Relaxed point defects in MgZn5O6 (P63cm)

Each is one defect in a periodic cell, named by the atoms that it adds and removes. Nearby atoms may have rearranged, and its site needn't be the most stable one. Unless it was free, the lattice is the bulk crystal's, which may come from another functional.

O in place of one Zn atom (Mg6O37Zn29, charge -2), loosely relaxed in r2SCAN:
72
Lattice="8.3917 4.8449 0 0 9.6899 0 0 0 10.4499" pbc="T T T"
Zn 5.627 6.421 0.057
Mg 5.698 9.626 0.065
O 6.982 8.051 0.227
O 2.791 4.851 1.952
O 8.39 4.85 1.957
O 5.527 6.42 2.049
O 0.001 6.48 1.974
O 2.783 8.082 1.991
O 5.553 9.73 2.039
O 2.811 11.303 1.974
O 5.611 12.928 1.968
O 0.009 3.229 2.545
Zn 1.89 3.226 2.582
Zn 4.625 4.803 2.633
Zn 1.859 6.455 2.619
Zn 7.422 6.46 2.555
Zn 4.654 8.082 2.616
Zn 1.857 9.708 2.615
Zn 7.449 9.704 2.566
Zn 4.648 11.342 2.627
Zn 7.472 12.93 2.617
O 1.987 3.247 4.595
O 4.649 4.819 4.594
O 7.436 6.388 4.589
O 1.896 6.462 4.6
O 4.659 8.096 4.597
O 1.871 9.691 4.597
O 7.424 9.772 4.596
O 4.68 11.332 4.59
O 7.479 12.946 4.587
Zn 0.031 3.239 4.908
Zn 5.588 6.448 5.169
Zn 0.011 6.473 5.228
Mg 0.015 9.695 5.228
Mg 5.588 9.719 5.174
Zn 2.816 11.312 5.245
Mg 2.815 4.855 5.253
Zn 2.807 8.085 5.274
Zn 5.621 12.927 5.255
O 0.109 3.224 6.984
O 5.604 6.436 7.138
O 5.62 9.702 7.119
O 2.86 4.858 7.196
O 0.031 6.478 7.193
O 0.028 9.684 7.174
O 2.878 11.283 7.205
O 5.642 12.917 7.23
O 2.835 8.08 7.252
Zn 6.671 8.066 7.561
Zn 0.969 1.661 7.849
Zn 0.948 4.802 7.85
Zn 6.569 4.871 7.847
Zn 3.757 3.233 7.854
Zn 3.782 6.461 7.915
Zn 0.952 8.087 7.896
Zn 3.809 9.688 7.928
Zn 6.565 11.272 7.856
O 6.113 8.065 9.39
O 1.076 1.457 9.712
O 1.048 4.976 9.718
O 3.778 3.247 9.822
O 6.565 4.84 9.816
O 6.535 11.27 9.825
O 3.749 6.433 9.875
O 0.924 8.097 9.853
O 3.819 9.683 9.887
Mg 0.036 0.065 10.435
Zn 2.807 1.621 10.424
Mg 2.78 4.819 10.434
Zn 0.041 6.395 10.425
Zn 2.808 8.08 10.436
Zn 5.638 12.904 10.429

O in place of one Zn atom (Mg6O37Zn29, charge -4), loosely relaxed in r2SCAN:
72
Lattice="8.3917 4.8449 0 0 9.6899 0 0 0 10.4499" pbc="T T T"
Mg 0.046 0.029 0.018
Zn 0.04 6.535 0.031
Zn 5.503 6.492 0.049
Mg 5.561 9.706 0.015
Zn 5.583 3.283 0.119
Mg 2.866 5.131 0.223
O 3.118 6.942 1.092
O 2.836 1.668 1.884
O 8.202 4.859 1.893
O 8.354 8.112 1.947
O 5.591 6.502 2.028
O 5.537 9.649 1.962
O 8.35 11.297 1.997
O 5.589 12.888 2.08
O 2.741 4.727 2.237
Zn 4.296 8.075 2.507
Zn 1.823 3.077 2.622
Zn 4.641 4.868 2.608
Zn 7.474 6.455 2.572
Zn 1.881 6.723 2.619
Zn 7.396 9.689 2.621
Zn 4.56 11.244 2.633
Zn 7.513 12.969 2.646
O 2.516 8.519 3.048
O 1.818 3.212 4.607
O 4.675 4.846 4.612
O 7.494 6.482 4.557
O 4.725 8.107 4.642
O 7.42 9.704 4.605
O 4.681 11.331 4.63
O 7.455 12.952 4.649
O 1.796 6.424 4.692
Mg 2.767 4.834 5.043
Zn 2.709 8.248 4.953
Zn 5.614 6.502 5.086
Zn 8.375 8.09 5.241
Mg 5.575 9.7 5.221
Zn 8.374 11.311 5.249
Zn 2.831 1.701 5.302
Zn 5.595 3.258 5.267
Mg 8.346 4.892 5.266
O 1.793 9.87 5.404
O 2.765 4.818 7.026
O 5.697 6.505 7.068
O 0.008 3.274 7.232
O 2.801 8.087 7.22
O 5.609 9.745 7.194
O 8.346 11.316 7.249
O 5.563 3.274 7.258
O 8.243 4.883 7.268
O 2.862 1.788 7.362
Zn 3.769 6.449 7.48
Zn 0.919 8.147 7.718
Zn 3.684 9.747 7.72
Zn 0.953 1.591 7.775
Zn 6.513 8.1 7.846
Zn 0.993 4.892 7.857
Zn 6.426 4.92 7.946
Zn 6.494 11.362 7.914
Zn 3.72 3.415 8.007
O 3.94 6.261 9.355
O 0.906 8.125 9.706
O 3.753 9.728 9.72
O 0.918 1.649 9.77
O 1.011 4.92 9.837
O 6.526 8.123 9.816
O 6.546 4.865 9.879
O 6.51 11.327 9.881
O 3.71 3.382 9.95
Zn 2.879 7.991 10.028
Zn 2.794 1.653 10.444
Zn 0.04 3.287 10.426

O in place of one Zn atom (Mg6O37Zn29, charge -1, atomic moments summing to 0.9 μB), loosely relaxed in r2SCAN:
72
Lattice="8.3917 4.8449 0 0 9.6899 0 0 0 10.4499" pbc="T T T"
Zn 5.53 6.307 0.033
O 7.475 8.479 0.014
Mg 5.686 9.707 0.055
O 5.603 3.241 1.978
O 2.81 4.852 1.954
O -0.001 6.475 1.974
O 5.586 6.461 1.977
O 2.802 8.072 1.977
O 0.004 9.683 1.965
O 5.584 9.7 2.008
O 2.828 11.299 1.977
O 0.005 3.232 2.368
Zn 1.884 3.221 2.584
Zn 4.654 4.839 2.631
Zn 7.463 6.447 2.602
Zn 1.86 6.455 2.61
Zn 4.657 8.081 2.631
Zn 1.87 9.699 2.604
Zn 7.462 9.708 2.615
Zn 4.667 11.318 2.632
Zn 7.47 12.923 2.62
O 1.937 3.24 4.589
O 4.653 4.848 4.592
O 7.439 6.41 4.61
O 1.886 6.458 4.586
O 4.673 8.09 4.604
O 1.863 9.689 4.581
O 7.434 9.734 4.623
O 4.684 11.306 4.596
O 7.47 12.94 4.586
Zn 0.023 3.228 5.049
Zn 5.606 3.237 5.222
Mg 2.804 4.849 5.223
Zn 0.01 6.473 5.217
Zn 5.594 6.456 5.221
Zn 2.799 8.083 5.234
Mg 0.012 9.688 5.221
Mg 5.595 9.704 5.225
Zn 2.808 11.305 5.219
O 0.041 3.208 7.085
O 2.813 4.836 7.173
O 5.586 6.443 7.214
O 0.014 6.471 7.185
O 2.814 8.083 7.214
O 0.007 9.68 7.168
O 5.618 9.678 7.192
O 2.848 11.287 7.183
O 5.606 12.917 7.201
Zn 6.599 8.052 7.669
Zn 3.732 3.224 7.848
Zn 0.92 4.809 7.831
Zn 6.559 4.834 7.842
Zn 6.552 11.305 7.843
Zn 0.956 1.634 7.865
Zn 3.708 6.448 7.854
Zn 0.937 8.085 7.865
Zn 3.754 9.694 7.898
O 1.074 1.424 9.728
O 0.985 4.967 9.721
O 6.334 7.993 9.685
O 3.749 3.245 9.816
O 6.567 4.819 9.816
O 3.714 6.422 9.823
O 0.936 8.078 9.825
O 6.527 11.313 9.807
O 3.841 9.658 9.856
Mg 0.04 0.025 10.444
Mg 2.743 4.802 10.439
Zn 0.014 6.437 10.433
Zn 2.803 8.086 10.432
Zn 2.807 11.292 10.43
Zn 5.6 12.906 10.443

O in place of one Zn atom (Mg6O37Zn29, charge -3, atomic moments summing to 0.9 μB), relaxed in r2SCAN:
72
Lattice="8.3917 4.8449 0 0 9.6899 0 0 0 10.4499" pbc="T T T"
Mg 0.041 0.052 0.028
Zn 5.569 6.501 0.034
Zn 0.02 6.554 0.035
Mg 5.564 9.724 0.016
Zn 5.585 3.307 0.083
Mg 2.847 5.148 0.227
O 3.02 7.077 1.22
O 2.829 1.651 1.89
O 8.197 4.857 1.902
O 5.57 6.488 2.009
O 8.35 8.108 1.955
O 5.523 9.649 1.966
O 8.328 11.292 2.004
O 5.58 12.896 2.047
O 2.74 4.731 2.196
Zn 4.376 8.072 2.527
Zn 1.823 3.074 2.626
Zn 4.641 4.852 2.623
Zn 7.462 6.455 2.579
Zn 7.385 9.681 2.626
Zn 4.567 11.267 2.625
Zn 7.49 12.968 2.636
Zn 1.824 6.566 2.681
O 2.497 8.439 2.99
O 1.83 3.217 4.612
O 4.67 4.846 4.62
O 7.483 6.487 4.564
O 4.718 8.092 4.604
O 7.42 9.7 4.606
O 4.691 11.322 4.618
O 7.458 12.941 4.637
O 1.802 6.385 4.698
Zn 2.749 8.147 4.998
Mg 2.785 4.809 5.134
Zn 5.616 6.491 5.129
O 1.841 9.8 5.102
Mg 8.378 4.885 5.198
Zn 8.379 8.092 5.235
Mg 5.573 9.69 5.218
Zn 2.828 1.671 5.257
Zn 5.6 3.246 5.26
Zn 8.361 11.305 5.26
O 2.785 4.831 7.101
O 5.678 6.499 7.111
O 0.007 3.293 7.227
O 8.316 4.899 7.197
O 2.806 8.087 7.162
O 5.601 9.733 7.19
O 2.838 1.745 7.295
O 5.576 3.266 7.252
O 8.358 11.32 7.252
Zn 3.77 6.456 7.591
Zn 0.928 8.143 7.726
Zn 3.692 9.735 7.738
Zn 0.942 1.632 7.792
Zn 0.987 4.897 7.883
Zn 6.496 4.897 7.896
Zn 6.522 8.107 7.851
Zn 6.502 11.346 7.906
Zn 3.726 3.352 7.986
O 3.888 6.393 9.49
O 0.891 8.146 9.708
O 3.75 9.758 9.729
O 0.921 1.665 9.77
O 6.556 4.884 9.837
O 6.534 8.142 9.819
O 3.704 3.415 9.931
O 1.005 4.943 9.86
O 6.504 11.342 9.872
Zn 2.833 8.077 10.099
Zn 2.795 1.69 10.446
Zn 0.043 3.301 10.433

O in place of one Zn atom (Mg6O37Zn29, charge +1, atomic moments summing to 0.9 μB), loosely relaxed in r2SCAN:
72
Lattice="8.3917 4.8449 0 0 9.6899 0 0 0 10.4499" pbc="T T T"
Mg 2.788 4.847 0.012
O 2.89 1.838 1.879
O 8.135 4.874 1.899
O 5.558 3.273 1.958
O 2.769 4.933 1.983
O 5.512 6.529 1.972
O 8.362 8.115 1.959
O 5.582 9.722 1.956
O 8.365 11.33 1.962
O 2.686 8.257 2.481
Zn 1.826 3.257 2.59
Zn 4.642 4.878 2.625
Zn 7.423 6.504 2.583
Zn 7.44 9.718 2.625
Zn 4.649 11.334 2.599
Zn 7.423 12.938 2.592
Zn 1.745 6.405 2.714
Zn 4.758 8.15 2.71
O 2.038 9.421 2.932
O 1.978 9.526 4.49
O 1.868 3.202 4.562
O 4.657 4.835 4.594
O 7.497 6.443 4.554
O 7.462 9.685 4.589
O 4.705 11.272 4.566
O 7.474 12.896 4.563
O 1.861 6.395 4.658
O 4.733 8.069 4.655
Mg 0.006 9.661 5.109
Zn 2.86 11.33 5.143
Zn 0.001 3.223 5.213
Mg 2.806 4.785 5.232
Zn 5.652 6.415 5.229
Zn 5.614 12.91 5.206
Zn 2.912 7.897 5.298
Mg 5.631 9.695 5.258
Zn 8.368 11.292 5.264
O 0.04 9.682 7.08
O 2.795 11.278 7.108
O 0 3.23 7.187
O 2.802 4.826 7.188
O 5.61 6.446 7.204
O 2.808 8.06 7.248
O 5.608 9.69 7.211
O 8.39 11.29 7.229
O 5.604 12.908 7.181
Zn 0.933 1.613 7.794
Zn 3.737 3.206 7.812
Zn 6.569 4.827 7.797
Zn 3.759 6.405 7.846
Zn 0.901 8.076 7.806
Zn 3.751 9.715 7.814
Zn 0.941 4.828 7.853
Zn 6.536 8.067 7.852
Zn 6.526 11.309 7.865
O 0.923 1.607 9.762
O 3.717 3.261 9.771
O 0.944 4.848 9.819
O 6.534 4.858 9.764
O 3.711 6.467 9.841
O 0.904 8.096 9.804
O 6.511 8.093 9.817
O 3.737 9.714 9.807
O 6.508 11.315 9.827
Zn 2.777 8.106 10.163
Zn 2.773 1.646 10.422
Zn 5.579 3.26 10.425
Mg 8.385 4.869 10.437
Zn 5.609 6.46 10.434
Zn 8.389 8.071 10.424
Mg 5.595 9.703 10.444
Zn 8.377 11.295 10.431

Mg in place of one O atom (Mg7O35Zn30, charge +2), loosely relaxed in r2SCAN:
72
Lattice="8.3917 4.8449 0 0 9.6899 0 0 0 10.4499" pbc="T T T"
Mg 0.025 9.68 0.007
Zn 2.802 11.295 0.009
Mg 2.774 4.809 0.065
Zn 5.633 6.449 0.057
Zn 2.831 8.007 0.051
Mg 7.819 9.138 1.188
O 5.813 9.675 1.921
O 0.04 0.027 1.969
O 2.762 1.599 1.977
O 5.602 3.235 1.957
O 2.756 4.745 2.028
O 5.725 6.456 2.026
O 2.857 7.999 2.025
O 8.327 11.117 1.951
Zn 7.473 12.998 2.532
Zn 1.598 3.151 2.599
Zn 4.66 4.871 2.628
Zn 1.861 6.39 2.645
Zn 7.676 6.661 2.597
Zn 4.754 8.061 2.645
Zn 1.909 9.625 2.616
Zn 4.588 11.363 2.556
Zn 7.031 10.433 3.267
O 4.779 11.212 4.516
O 7.48 12.792 4.505
O 1.861 3.205 4.596
O 4.675 4.811 4.598
O 1.869 6.41 4.611
O 7.502 6.441 4.593
O 4.699 8.07 4.611
O 1.878 9.646 4.579
O 7.412 9.712 4.946
Zn 2.846 11.275 5.092
Mg 8.386 14.462 5.107
Mg 2.817 4.8 5.214
Zn 5.628 6.427 5.198
Zn 2.819 8.037 5.203
Zn 5.614 12.891 5.204
Zn 0.019 3.193 5.27
Zn 0.103 6.499 5.413
Mg 5.506 9.63 5.439
O 2.897 11.273 7.081
O 8.372 14.435 7.072
O 2.796 4.823 7.203
O 5.607 6.448 7.21
O 2.818 8.028 7.196
O 5.596 12.911 7.176
O 0.025 3.179 7.388
O 0.005 6.469 7.357
O 5.557 9.676 7.381
Zn 1.047 1.418 7.58
Zn 3.738 3.204 7.831
Zn 6.545 4.826 7.819
Zn 0.987 4.893 7.851
Zn 3.749 6.425 7.873
Zn 6.451 8.044 7.871
Zn 0.984 8.103 7.865
Zn 3.65 9.656 7.894
Zn 6.501 11.333 7.865
Zn 0.137 2.989 9.535
O 1.057 1.385 9.599
O 3.689 3.23 9.802
O 6.576 4.869 9.794
O 0.974 8.086 9.837
O 6.484 11.334 9.842
O 3.759 6.393 9.856
O 3.689 9.644 9.851
O 0.821 4.776 9.995
O 6.653 8.162 9.991
Zn 8.346 11.428 10.347
Zn 5.559 3.3 10.423
Mg 5.51 9.746 10.371

Mg in place of one O atom (Mg7O35Zn30, charge +4), loosely relaxed in r2SCAN:
72
Lattice="8.3917 4.8449 0 0 9.6899 0 0 0 10.4499" pbc="T T T"
Mg 5.586 9.687 0.002
Mg 2.752 4.839 0.064
Mg 1.778 9.684 0.811
O 2.648 8.235 1.938
O 2.648 11.142 1.937
O 5.548 3.238 1.964
O 2.726 4.842 2.017
O 5.548 6.45 1.968
O 8.371 8.046 1.966
O 5.569 9.688 1.966
O 8.374 11.331 1.966
Zn 1.834 3.183 2.64
Zn 4.591 4.842 2.623
Zn 1.837 6.499 2.639
Zn 4.604 8.072 2.552
Zn 7.455 9.689 2.618
Zn 4.607 11.304 2.553
Zn 7.23 6.784 2.799
Zn 7.233 12.598 2.789
Zn 2.509 9.688 3.267
O 4.564 8.121 4.525
O 4.566 11.265 4.525
O 1.834 3.202 4.6
O 4.614 4.849 4.574
O 7.447 6.436 4.645
O 1.836 6.492 4.599
O 7.414 9.694 4.584
O 7.448 12.953 4.635
O 1.846 9.692 4.979
Zn 5.514 3.211 5.152
Mg 2.743 4.846 5.161
Zn 5.512 6.486 5.155
Mg 5.55 9.692 5.215
Zn 8.373 8.108 5.264
Zn 8.373 11.282 5.259
Zn 2.805 1.725 5.418
Mg 8.326 4.847 5.395
Zn 2.806 7.969 5.419
O 2.743 4.843 7.122
O 5.56 6.518 7.115
O 5.563 12.86 7.111
O 8.365 8.08 7.241
O 5.557 9.689 7.19
O 8.366 11.298 7.237
O 2.826 1.64 7.382
O 8.347 4.844 7.449
O 2.827 8.045 7.385
Zn 6.269 4.845 7.698
Zn 0.969 1.723 7.813
Zn 3.75 3.332 7.8
Zn 3.749 6.353 7.804
Zn 0.969 7.967 7.814
Zn 6.491 8.089 7.847
Zn 6.492 11.292 7.846
Zn 0.925 4.845 7.867
Zn 3.756 9.689 7.897
Mg 8.22 4.842 9.453
O 6.388 4.842 9.694
O 3.79 3.383 9.775
O 0.924 4.838 9.835
O 3.793 6.294 9.78
O 6.51 8.077 9.817
O 6.513 11.293 9.816
O 0.976 1.463 9.987
O 0.974 8.217 9.99
O 3.619 9.685 9.955
Zn 2.933 1.827 10.179
Zn 2.935 7.853 10.176
Zn 5.64 6.452 10.443
Zn 8.372 8.056 10.437
Zn 8.374 11.311 10.438
Zn 5.638 12.919 10.437

Mg in place of one O atom (Mg7O35Zn30, charge +3, atomic moments summing to 0.5 μB), loosely relaxed in r2SCAN:
72
Lattice="8.3917 4.8449 0 0 9.6899 0 0 0 10.4499" pbc="T T T"
Mg 2.775 4.828 0.03
Zn 5.621 6.457 0.022
Zn 2.829 8.013 0.047
Mg 7.771 9.221 1.117
O 0.039 9.699 1.947
O 5.822 9.666 1.91
O 8.328 11.094 1.944
O 2.776 4.793 1.996
O 5.661 6.467 2.001
O 2.842 8.012 2.019
O 2.779 11.28 1.967
O 5.603 12.921 1.959
Zn 4.628 11.327 2.543
Zn 7.481 12.955 2.514
Zn 4.664 4.861 2.63
Zn 1.852 6.415 2.649
Zn 4.723 8.084 2.648
Zn 1.905 9.625 2.621
Zn 1.922 3.19 2.69
Zn 7.479 6.398 2.679
Zn 7.028 10.442 3.278
O 4.78 11.208 4.507
O 7.483 12.787 4.488
O 1.868 3.206 4.626
O 4.674 4.813 4.592
O 1.869 6.407 4.608
O 7.502 6.43 4.615
O 4.701 8.069 4.608
O 1.872 9.654 4.575
O 7.419 9.698 4.94
Mg 0.001 9.594 5.139
Zn 2.862 11.251 5.131
Zn 5.604 6.431 5.227
Zn 2.817 8.039 5.196
Zn 5.616 12.889 5.2
Zn 0.017 3.191 5.289
Mg 2.825 4.819 5.251
Zn 0.102 6.494 5.413
Mg 5.51 9.627 5.44
O 2.892 11.281 7.099
O 8.368 14.44 7.091
O 2.795 4.826 7.226
O 5.608 6.445 7.219
O 2.813 8.034 7.178
O 5.596 12.912 7.168
O 0.022 3.182 7.385
O 5.56 9.676 7.385
O 8.39 11.32 7.355
Zn 1.048 1.415 7.599
Zn 3.746 3.208 7.839
Zn 6.54 4.819 7.83
Zn 0.979 4.9 7.834
Zn 3.742 6.442 7.865
Zn 6.451 8.046 7.857
Zn 0.987 8.103 7.859
Zn 3.65 9.652 7.878
Zn 6.495 11.338 7.869
Zn 0.13 3.011 9.519
O 1.051 1.415 9.619
O 3.695 3.238 9.809
O 6.57 4.871 9.803
O 3.755 6.412 9.839
O 0.982 8.102 9.828
O 3.67 9.649 9.834
O 6.492 11.322 9.852
O 0.813 4.784 10.009
O 6.658 8.17 10.016
Mg 5.485 9.742 10.341
Zn 8.358 11.453 10.318
Zn 5.564 3.296 10.421
Mg 0.025 9.689 10.43
Zn 2.811 11.304 10.436

Zn in place of one O atom (Mg6O35Zn31, charge +2), relaxed in r2SCAN:
72
Lattice="8.3917 4.8449 0 0 9.6899 0 0 0 10.4499" pbc="T T T"
Mg 8.387 14.525 0.005
Zn 7.155 8.066 1.421
O 5.691 9.626 1.937
O 2.748 1.648 1.972
O 5.573 3.231 1.956
O 2.744 4.822 1.963
O 0.02 6.492 1.972
O 5.684 6.524 1.96
O 2.823 8.08 1.976
O 0.015 9.656 1.971
Zn 1.724 3.233 2.57
Zn 4.633 4.844 2.579
Zn 1.885 6.483 2.627
Zn 1.886 9.678 2.625
Zn 4.632 11.313 2.594
Zn 7.426 12.915 2.615
Zn 4.612 8.08 2.71
Zn 7.511 6.23 2.857
Zn 7.514 9.919 2.858
O 1.787 3.239 4.537
O 4.647 4.858 4.536
O 4.665 11.28 4.547
O 1.857 6.457 4.586
O 4.67 8.087 4.646
O 1.835 9.678 4.584
O 7.437 12.924 4.573
O 7.461 6.421 4.741
O 7.434 9.702 4.739
Zn 2.781 1.623 5.141
Zn 5.564 3.232 5.201
Mg 2.785 4.831 5.154
Zn 2.78 8.074 5.243
Zn 5.546 6.44 5.28
Zn 0.017 6.519 5.269
Zn 8.378 8.069 5.333
Mg 0.009 9.623 5.278
Mg 5.552 9.707 5.301
O 2.82 4.843 7.115
O 2.822 11.307 7.122
O 5.58 3.232 7.174
O 2.784 8.073 7.215
O 8.372 11.349 7.218
O 8.381 14.488 7.214
O 5.583 6.45 7.261
O 5.581 9.693 7.267
O 0.007 3.226 7.364
Zn 0.995 1.511 7.745
Zn 0.99 4.946 7.734
Zn 3.721 3.232 7.812
Zn 6.524 4.815 7.843
Zn 3.696 6.455 7.84
Zn 6.473 8.071 7.818
Zn 3.69 9.695 7.845
Zn 6.517 11.339 7.848
Zn 0.944 8.073 7.908
O 0.96 1.529 9.747
O 0.973 4.929 9.736
Zn 0.166 3.232 9.771
O 3.695 3.251 9.787
O 6.546 4.829 9.816
O 3.7 6.451 9.816
O 3.711 9.696 9.814
O 6.515 11.322 9.815
O 0.927 8.084 9.858
O 6.547 8.094 9.945
Zn 2.801 1.626 10.441
Zn 5.563 3.236 10.423
Mg 2.784 4.85 10.445
Zn 5.527 6.356 10.377
Zn 2.79 8.08 10.446
Mg 5.539 9.77 10.39
Zn 8.37 11.322 10.438

Zn in place of one O atom (Mg6O35Zn31, charge +4), relaxed in r2SCAN:
72
Lattice="8.3917 4.8449 0 0 9.6899 0 0 0 10.4499" pbc="T T T"
Mg 2.799 4.844 0.012
Zn 0.867 1.481 1.336
O 5.575 9.649 1.934
O 2.669 1.554 1.993
O 0.019 3.077 1.991
O 2.796 4.841 1.969
O 5.6 6.414 1.963
O 2.757 8.057 1.962
O 8.382 11.26 1.961
O 5.566 12.888 1.961
Zn 4.649 4.813 2.629
Zn 1.848 6.431 2.63
Zn 4.639 8.029 2.565
Zn 7.431 9.656 2.575
Zn 4.657 11.26 2.576
Zn 1.956 3.377 2.821
Zn 7.261 12.57 2.766
Zn 7.131 6.759 2.964
Zn 2.305 9.552 2.973
O 4.653 8.064 4.528
O 7.44 9.648 4.522
O 4.635 11.269 4.524
O 4.641 4.831 4.581
O 1.861 6.438 4.582
O 7.466 12.932 4.611
O 1.866 3.235 4.707
O 7.466 6.428 4.758
O 1.834 9.686 4.76
Zn 5.547 3.205 5.206
Mg 5.582 9.67 5.185
Zn 8.39 11.25 5.206
Zn 2.84 1.639 5.315
Mg 2.808 4.868 5.281
Zn 5.501 6.446 5.279
Zn 2.829 7.989 5.282
Zn 8.388 8.121 5.312
Mg 8.364 14.487 5.397
O 5.587 9.679 7.137
O 2.804 4.853 7.225
O 5.549 6.474 7.214
O 2.832 8.042 7.217
O 8.351 11.254 7.159
O 5.573 12.862 7.159
O 8.369 8.094 7.279
O 2.826 11.294 7.281
O 8.378 14.508 7.438
Zn 0.973 1.684 7.691
Zn 3.744 3.263 7.845
Zn 6.329 4.821 7.776
Zn 0.957 4.873 7.844
Zn 1.01 7.885 7.777
Zn 6.47 8.084 7.817
Zn 3.765 9.644 7.819
Zn 6.504 11.269 7.839
Zn 3.72 6.441 7.929
Mg 8.341 14.443 9.507
O 3.738 3.265 9.82
O 6.474 4.822 9.772
O 0.964 4.865 9.819
O 0.941 8.013 9.773
O 6.473 8.049 9.797
O 3.737 9.625 9.8
O 6.504 11.262 9.808
O 0.909 1.569 9.892
O 3.72 6.439 9.873
Zn 8.296 8.218 10.224
Zn 2.977 11.29 10.223
Zn 5.583 6.424 10.424
Zn 2.773 8.042 10.424
Mg 5.58 9.66 10.416
Zn 8.36 11.306 10.423
Zn 5.62 12.894 10.423

Zn in place of one O atom (Mg6O35Zn31, charge +3, atomic moments summing to 0.6 μB), relaxed in r2SCAN:
72
Lattice="8.3917 4.8449 0 0 9.6899 0 0 0 10.4499" pbc="T T T"
Mg 2.8 4.844 0.007
Zn 0.711 1.228 1.409
O 5.585 9.669 1.938
O 2.668 1.566 1.957
O 0.027 3.092 1.956
O 2.793 4.835 1.965
O 5.585 6.429 1.974
O 2.776 8.049 1.974
O 8.385 11.279 1.968
O 5.579 12.9 1.967
Zn 4.641 4.82 2.627
Zn 1.857 6.426 2.628
Zn 4.652 8.056 2.585
Zn 7.447 9.648 2.574
Zn 4.638 11.272 2.574
Zn 1.92 3.318 2.74
Zn 7.327 12.687 2.718
Zn 7.206 6.623 2.91
Zn 2.135 9.55 2.91
O 4.663 8.077 4.545
O 7.443 9.66 4.528
O 4.644 11.276 4.527
O 4.645 4.838 4.583
O 1.868 6.441 4.585
O 7.476 12.948 4.604
O 1.869 3.237 4.656
O 7.462 6.429 4.756
O 1.838 9.677 4.755
Zn 5.561 3.21 5.193
Mg 5.589 9.68 5.195
Zn 8.391 11.265 5.193
Zn 2.83 1.638 5.279
Zn 0.004 3.27 5.28
Mg 2.804 4.856 5.262
Zn 5.516 6.458 5.269
Zn 2.835 8.005 5.269
Mg 8.374 14.503 5.402
O 2.802 4.85 7.214
O 5.553 6.482 7.213
O 2.839 8.049 7.214
O 5.589 9.679 7.153
O 8.357 11.259 7.154
O 5.575 12.867 7.155
O 8.377 8.09 7.253
O 2.821 11.298 7.252
O 8.382 14.514 7.45
Zn 0.982 1.696 7.759
Zn 3.739 3.255 7.847
Zn 6.337 4.828 7.774
Zn 0.95 4.864 7.847
Zn 1.014 7.898 7.773
Zn 6.489 8.083 7.837
Zn 3.757 9.66 7.838
Zn 6.51 11.275 7.84
Zn 3.72 6.441 7.922
Mg 8.342 14.442 9.546
O 3.734 3.257 9.816
O 6.463 4.826 9.763
O 0.958 4.858 9.816
O 0.952 8.005 9.763
O 6.493 8.06 9.809
O 3.737 9.65 9.811
O 6.512 11.274 9.809
O 0.913 1.576 9.924
O 3.724 6.444 9.867
Zn 8.323 8.189 10.324
Zn 2.936 11.301 10.325
Zn 5.591 6.436 10.436
Zn 2.782 8.056 10.436
Mg 5.585 9.67 10.422
Zn 8.37 11.302 10.43
Zn 5.609 12.898 10.429
